Relaxed structures: P-6m2 MoC(10-10) on Im-3m Fe(100)

1 cell of MoC(10-10) on 1 of Fe(100), with [1-210] along [001]; the film is strained by +1.2% and −1.8% in the plane and +0.2% along its normal. The learned potential PET-MAD placed the film on the substrate, for up to three pairs of terminations. DFT then relaxed up to 6 Å on each side of the interface, with the rest of the substrate held and the rest of the film rigid, and the same atoms of each slab alone.

The interface (5 C, 9 Fe and 5 Mo atoms), relaxed in r2SCAN+rVV10:
19
Lattice="2.855 0 0 0 2.855 0 0 0 38.4" pbc="T T F"
Fe 0 0 7.333
Fe 1.427 1.427 8.76
Fe 0 0 10.188
Fe 1.427 1.427 11.615
Fe 0 0 13.043
Fe 1.427 1.428 14.464
Fe 0 0 15.894
Fe 1.428 1.428 17.303
Fe 0 0.001 18.813
C 0.001 1.428 20.253
Mo 1.428 0.001 21.095
C 1.428 1.428 22.756
Mo 0.001 0.001 23.609
C 0.002 1.427 25.281
Mo 1.427 0.002 26.126
C 1.427 1.428 27.804
Mo 0 0.003 28.648
C 0 1.426 30.376
Mo 1.427 0.002 31.08

The strained slab of P-6m2 MoC(10-10) alone (5 C and 5 Mo atoms), relaxed in r2SCAN+rVV10:
10
Lattice="2.855 0 0 0 2.855 0 0 0 24" pbc="T T F"
C 0.002 1.43 6.674
Mo 1.428 0.001 7.262
C 1.428 1.43 8.972
Mo 0.001 0.002 9.793
C 0.002 1.429 11.465
Mo 1.427 0.004 12.31
C 1.427 1.429 13.988
Mo 0 0.004 14.833
C 0.001 1.427 16.561
Mo 1.427 0.003 17.265
